Relaxed structures: SrMg2Sn4

One point defect at a time was put into SrMg2Sn4: Mg vacancy; Sr vacancy. The perfect cell has 28 atoms. Its lattice was held, and the atoms relaxed.

SrMg2Sn4 (P-1), relaxed in r2SCAN:
{"group": "P-1", "cell": {"a": 6.482, "b": 6.991, "c": 9.111, "alpha": 92.43, "beta": 110.84, "gamma": 90.0}, "sites": [["Mg", "2i", 0.1704, 0.3201, 0.6032], ["Mg", "2i", 0.4315, 0.8204, 0.6034], ["Sn", "2i", 0.0973, 0.9989, 0.3334], ["Sn", "2i", 0.2129, 0.6975, 0.8265], ["Sn", "2i", 0.238, 0.4989, 0.3341], ["Sn", "2i", 0.3874, 0.8023, 0.1733], ["Sr", "2i", 0.2112, 0.2499, 0.0002]]}

SrMg2Sn4 (P-1), relaxed in PBEsol:
{"group": "P-1", "cell": {"a": 6.378, "b": 6.929, "c": 9.074, "alpha": 92.14, "beta": 110.58, "gamma": 90.0}, "sites": [["Mg", "2i", 0.1708, 0.319, 0.6004], ["Mg", "2i", 0.4285, 0.8198, 0.6007], ["Sn", "2i", 0.0967, 0.006, 0.3306], ["Sn", "2i", 0.2225, 0.6906, 0.8281], ["Sn", "2i", 0.2361, 0.5064, 0.3316], ["Sn", "2i", 0.3952, 0.8088, 0.171], ["Sr", "2i", 0.2035, 0.2501, 0.0003]]}

A neutral Mg vacancy in SrMg2Sn4 (P-1), 28-atom cell, relaxed in r2SCAN:
27
Lattice="-8.5148 3.2411 -0.0611 0.367 6.4821 -6.9814 0.367 -6.4821 -6.9814" pbc="T T T"
Sr -7.799 4.621 -12.239
Sn -6.452 1.212 -11.994
Mg -2.691 2.522 -11.761
Sn -2.231 -0.357 -10.52
Sn -5.14 3.427 -10.429
Mg -4.656 0.682 -9.215
Sn -0.986 1.935 -8.978
Sr -8.047 1.847 -8.794
Sn -6.583 5.217 -8.505
Sn -6.606 -1.309 -8.379
Mg -2.993 -2.365 -8.284
Mg -2.907 4.144 -8.3
Sn -5.273 2.855 -7.081
Sn -5.317 -3.616 -6.952
Sn -2.623 0.406 -6.988
Sn -2.447 6.943 -6.959
Mg -4.814 5.597 -5.724
Sn -1.15 -1.871 -5.583
Sn -1.191 4.519 -5.619
Sr 0.224 1.353 -5.294
Sn -6.729 1.218 -5.061
Mg -3.174 2.428 -4.75
Sn -2.688 -0.33 -3.521
Sn -5.594 3.614 -3.547
Mg -5.008 0.903 -2.223
Sn -1.351 1.967 -2.105
Sr -8.412 1.897 -1.846

A neutral Mg vacancy in SrMg2Sn4 (P-1), 28-atom cell, relaxed in PBEsol:
27
Lattice="-8.4947 3.1891 -0.0856 0.3456 6.3781 -6.92 0.3456 -6.3781 -6.92" pbc="T T T"
Sr 0.592 1.302 -12.077
Sn -6.493 1.164 -11.847
Mg -2.709 2.462 -11.62
Sn -5.16 3.617 -10.509
Sn -2.248 -0.39 -10.447
Mg -4.668 0.803 -9.3
Sn -1.018 1.924 -8.866
Sr -8.046 1.869 -8.749
Sn -6.597 5.154 -8.355
Mg -3.001 4.066 -8.298
Mg -2.994 -2.414 -8.244
Sn -6.561 -1.16 -8.176
Sn -2.694 0.329 -6.956
Sn -5.288 2.735 -6.997
Sn -2.467 6.829 -6.963
Sn -5.336 -3.513 -6.818
Mg -4.819 5.498 -5.682
Sn -1.093 -1.917 -5.569
Sn -1.203 4.386 -5.648
Sr 0.203 1.275 -5.256
Sn -6.651 1.067 -4.974
Mg -3.211 2.437 -4.69
Sn -2.676 -0.327 -3.595
Sn -5.637 3.571 -3.46
Mg -4.986 0.876 -2.191
Sn -1.277 1.945 -2.105
Sr -8.399 1.887 -1.854

A neutral Sr vacancy in SrMg2Sn4 (P-1), 28-atom cell, relaxed in r2SCAN:
27
Lattice="-8.5148 3.2411 -0.0611 0.367 6.4821 -6.9814 0.367 -6.4821 -6.9814" pbc="T T T"
Sn -6.412 1.301 -11.974
Mg -2.638 2.377 -11.699
Sn -5.166 3.626 -10.562
Sn -2.289 -0.409 -10.471
Mg -4.643 0.86 -9.227
Sn -1.013 1.92 -9.002
Sr -8.041 1.9 -8.85
Sn -6.602 -1.307 -8.479
Sn -6.592 5.182 -8.482
Mg -2.933 -2.402 -8.262
Mg -2.979 4.103 -8.3
Sn -5.307 -3.627 -7.035
Sn -5.331 2.834 -6.997
Sn -2.378 6.904 -6.961
Sn -2.515 0.38 -6.925
Mg -5.008 -0.863 -5.771
Mg -4.823 5.684 -5.812
Sn -1.159 -2.014 -5.595
Sn -1.158 4.559 -5.551
Sr -8.237 4.615 -5.321
Sn -6.825 1.251 -4.918
Mg -3.102 2.449 -4.766
Sn -2.65 -0.384 -3.553
Sn -5.49 3.663 -3.579
Mg -5.003 0.848 -2.245
Sn -1.353 1.949 -2.084
Sr 0.076 -1.344 -1.696

A neutral Sr vacancy in SrMg2Sn4 (P-1), 28-atom cell, relaxed in PBEsol:
27
Lattice="-8.4947 3.1891 -0.0856 0.3456 6.3781 -6.92 0.3456 -6.3781 -6.92" pbc="T T T"
Sn -6.454 1.238 -11.833
Mg -2.758 2.387 -11.602
Sn -2.303 -0.407 -10.441
Sn -5.233 3.607 -10.441
Mg -4.66 0.826 -9.173
Sn -1.004 1.952 -9.033
Sr -8.058 1.913 -8.808
Sn -6.645 -1.237 -8.333
Sn -6.618 5.157 -8.349
Mg -2.974 -2.373 -8.218
Mg -3.009 4.014 -8.206
Sn -5.331 -3.585 -6.943
Sn -2.472 0.395 -6.949
Sn -5.371 2.746 -6.903
Sn -2.369 6.836 -6.926
Mg -4.812 5.6 -5.782
Mg -4.909 -0.817 -5.741
Sn -1.139 -2.061 -5.633
Sn -1.169 4.433 -5.567
Sr -8.23 4.494 -5.29
Sn -6.836 1.146 -4.803
Mg -3.142 2.391 -4.74
Sn -2.624 -0.438 -3.574
Sn -5.509 3.629 -3.515
Mg -4.955 0.824 -2.233
Sn -1.347 1.957 -2.145
Sr 0.077 -1.278 -1.668
